Relaxed structures from a DFT study of the aqueous cleavage of the Si-N bond of SiF3-N(SiH3)2 (a cluster model of silicon nitride) by water (helped by F⁻); 3 further explicit waters

They can include metastable forms and fragments. Learned potentials proposed many of the starting structures.

The reactants' complex (4 F, 14 H, 1 N, 4 O and 3 Si atoms, charge -1, singlet), relaxed in B3LYP-D4 in a continuum of water:
26
pbc="F F F"
F 0.169 0.146 -3.292
Si 0.056 0.596 -1.753
F -1.158 -0.302 -1.249
F -0.418 2.11 -1.848
N 1.557 0.337 -1.043
Si 2.273 1.331 0.229
Si 2.585 -0.992 -1.603
O 0.366 -2.568 0.904
F -0.944 -0.736 2.21
O -0.611 1.382 0.823
O -3.445 -1.062 1.62
O -3.399 1.448 0.327
H 1.791 2.724 0.149
H 3.732 1.313 -0.054
H 2.071 0.76 1.577
H 1.723 -2.069 -2.137
H 3.363 -1.479 -0.442
H 3.518 -0.529 -2.657
H -0.14 -1.86 1.389
H -0.014 -2.576 0.014
H -0.705 0.577 1.419
H -0.416 2.126 1.411
H -3.494 -1.805 1.001
H -2.476 -0.985 1.858
H -3.556 0.567 0.734
H -2.426 1.545 0.412

The products' complex (4 F, 14 H, 1 N, 4 O and 3 Si atoms, charge -1, singlet), relaxed in B3LYP-D4 in a continuum of water:
26
pbc="F F F"
F -1.074 2.362 1.679
Si 0.323 1.481 2.11
F 1.169 2.307 0.965
F 1.727 0.608 2.496
N -0.164 0.088 -1.479
Si -1.677 0.11 -2.34
Si 1.333 0.793 -2.024
O 0.655 -2.349 1.644
F -2.801 -0.284 1.056
O -0.447 0.078 1.598
O 0.27 2.059 3.672
O 0.454 -2.725 -1.058
H -2.519 1.283 -1.99
H -2.452 -1.122 -2.055
H -1.353 0.17 -3.786
H 1.319 2.278 -2.066
H 2.422 0.345 -1.126
H 1.583 0.303 -3.402
H -1.845 -0.108 1.284
H 1.587 -2.367 1.909
H -0.474 2.656 3.837
H 0.038 -0.791 1.68
H 0.269 -1.789 -1.308
H -0.279 0.117 -0.457
H 1.279 -2.949 -1.515
H 0.657 -2.555 0.675

An intermediate (4 F, 14 H, 1 N, 4 O and 3 Si atoms, charge -1, singlet), relaxed in B3LYP-D4 in a continuum of water:
26
pbc="F F F"
F 1.323 -3.027 0.99
Si 0.659 -1.633 0.422
F 1.84 -0.752 1.296
F -0.444 -2.563 -0.493
N -0.638 -0.874 1.313
Si -2.29 -1.213 0.861
Si -0.254 0.198 2.633
O 0.66 2.67 -0.509
F 0.026 -0.73 -3.046
O -1.257 1.521 -2.109
O 2.846 1.132 -1.035
O 1.274 -1.026 -1.027
H -2.688 -2.625 1.088
H -3.17 -0.373 1.714
H -2.586 -0.849 -0.547
H 0.575 -0.441 3.683
H -1.531 0.603 3.274
H 0.418 1.45 2.196
H 0.453 2.457 0.415
H -0.063 2.248 -1.038
H -2.036 1.209 -1.624
H -0.864 0.708 -2.492
H 3.152 1.326 -1.934
H 2.099 1.766 -0.873
H 0.562 -0.902 -2.179
H 1.934 -0.278 -0.978

An intermediate (4 F, 14 H, 1 N, 4 O and 3 Si atoms, charge -1, singlet), relaxed in B3LYP-D4 in a continuum of water:
26
pbc="F F F"
F 1.69 -1.525 0.169
Si 0.083 -1.999 0.487
F 0.034 -2.78 -1.027
F 0.551 -3.428 1.242
N -0.491 -0.314 -0.548
Si -0.239 -0.445 -2.33
Si -2.13 0.278 -0.091
O 0.127 -1.05 1.941
F -1.576 -2.331 0.694
O 1.117 2.775 -0.079
O 0.492 1.593 2.286
O 2.981 0.792 -0.711
H -0.414 0.929 -2.866
H 1.123 -0.905 -2.642
H -1.292 -1.306 -2.898
H -3.128 -0.53 -0.818
H -2.213 1.683 -0.56
H -2.326 0.245 1.367
H 2.312 1.492 -0.534
H -0.62 -1.245 2.523
H 0.809 2.394 0.783
H 0.331 2.802 -0.644
H -0.33 1.893 2.702
H 0.373 0.612 2.159
H 2.564 -0.028 -0.386
H 0.173 0.4 -0.219

An intermediate (4 F, 14 H, 1 N, 4 O and 3 Si atoms, charge -1, singlet), relaxed in B3LYP-D4 in a continuum of water:
26
pbc="F F F"
F 1.166 2.002 -0.806
Si -0.441 1.491 -0.986
F -0.743 2.821 -1.893
F -1.994 0.911 -1.35
N -0.732 1.464 0.723
Si -2.205 0.734 1.322
Si 0.49 2.073 1.814
O 2.421 -0.947 -1.376
F 1.157 -3.007 -0.554
O 0.172 0.094 -1.8
O 0.832 -1.819 1.778
O -0.95 -2.142 -1.682
H -2.38 -0.658 0.844
H -3.418 1.518 0.982
H -2.108 0.686 2.802
H -0.085 2.076 3.182
H 1.706 1.22 1.848
H 0.889 3.465 1.496
H 2.921 -1.138 -2.184
H 2.023 -1.823 -1.077
H 1.16 -0.217 -1.664
H -0.403 -0.787 -1.806
H 1.4 -1.037 1.727
H 0.959 -2.278 0.907
H -0.166 -2.576 -1.213
H -1.671 -2.127 -1.033

An intermediate (4 F, 14 H, 1 N, 4 O and 3 Si atoms, charge -1, singlet), relaxed in B3LYP-D4 in a continuum of water:
26
pbc="F F F"
F -2.888 0.984 0.885
Si -1.576 0.496 0.04
F -2.556 -0.59 -0.815
F -0.604 1.491 1.021
N -0.623 -0.944 0.717
Si -0.281 -0.797 2.5
Si -1.126 -2.599 0.164
O -1.108 1.225 -1.356
F 1.685 -0.82 -0.331
O 2.725 1.547 -0.063
O 0.828 3.101 -1.242
O 0.756 -0.438 -2.82
H 0.99 -0.078 2.688
H -1.422 -0.134 3.156
H -0.164 -2.185 2.999
H -0.123 -3.515 0.751
H -1.057 -2.681 -1.304
H -2.459 -2.91 0.715
H -0.431 1.951 -1.28
H 0.389 -0.84 0.27
H 2.787 1.733 0.886
H 2.344 0.628 -0.125
H 1.561 2.578 -0.82
H 1.144 3.305 -2.135
H 1.196 -0.638 -1.961
H 0.01 0.127 -2.541

An intermediate (4 F, 14 H, 1 N, 4 O and 3 Si atoms, charge -1, singlet), relaxed in B3LYP-D4 in a continuum of water:
26
pbc="F F F"
F 2.055 0.484 -2.222
Si 1.105 1.303 -1.076
F 1.962 0.552 0.114
F 0.257 2.157 0.156
N -0.368 0.654 -1.717
Si -1.892 1.443 -1.388
Si -0.306 -0.759 -2.743
O -0.742 0.677 2.34
F 1.716 2.731 -1.592
O 1.48 -2.067 1.15
O 1.36 -0.682 3.556
O -1.254 -1.66 0.964
H -1.79 2.911 -1.569
H -2.875 0.937 -2.378
H -2.435 1.164 -0.037
H 0.552 -1.819 -2.164
H -1.685 -1.301 -2.837
H 0.151 -0.467 -4.125
H 0.038 0.313 2.82
H -0.371 1.245 1.639
H 1.799 -1.302 0.64
H 0.5 -2.03 1.034
H 2.187 -0.193 3.682
H 1.509 -1.236 2.751
H -1.183 -0.808 1.464
H -1.772 -2.245 1.536

An intermediate (4 F, 14 H, 1 N, 4 O and 3 Si atoms, charge -1, singlet), relaxed in B3LYP-D4 in a continuum of water:
26
pbc="F F F"
F 0.714 -1.087 0.254
Si 0.557 0.019 -1.052
F 1.303 -1.11 -2.074
F 0.589 1.172 -2.29
N -1.148 -0.465 -1.376
Si -1.997 0.328 -2.651
Si -1.869 -1.705 -0.419
O 2.403 0.559 -0.661
F 0.193 1.262 0.071
O 0.963 -0.422 2.909
O -1.219 1.279 2.387
O 2.888 1.197 1.842
H -3.377 -0.225 -2.73
H -1.387 0.125 -3.993
H -2.144 1.795 -2.45
H -1.168 -3.014 -0.509
H -3.259 -1.938 -0.898
H -1.976 -1.361 1.025
H 3.049 -0.111 -0.936
H -0.808 1.291 1.495
H 0.182 0.173 2.948
H 0.875 -0.823 2.02
H -1.993 0.703 2.288
H 2.612 0.795 0.3
H 3.769 0.929 2.145
H 2.249 0.633 2.351

An intermediate (4 F, 14 H, 1 N, 4 O and 3 Si atoms, charge -1, singlet), relaxed in B3LYP-D4 in a continuum of water:
26
pbc="F F F"
F 0.674 -0.368 -0.829
Si -0.258 1.003 -0.266
F 0.043 1.749 -1.78
F -1.09 2.414 0.239
N -1.819 0.203 -0.83
Si -3.284 1.093 -0.697
Si -1.745 -1.358 -1.545
O -0.362 0.29 1.358
F 1.253 1.741 0.287
O 3.201 0.376 1.164
O 1.589 -0.817 2.657
O 3.222 -1.146 -0.913
H -4.407 0.269 -1.229
H -3.306 2.362 -1.478
H -3.659 1.436 0.703
H -3.124 -1.805 -1.891
H -1.193 -2.407 -0.643
H -0.968 -1.422 -2.814
H -1.175 -0.228 1.428
H 0.782 -0.405 2.192
H 3.358 -0.273 0.389
H 2.508 1.015 0.797
H 2.634 -0.162 1.873
H 1.57 -0.492 3.571
H 3.297 -2.096 -0.732
H 2.256 -0.971 -1.011
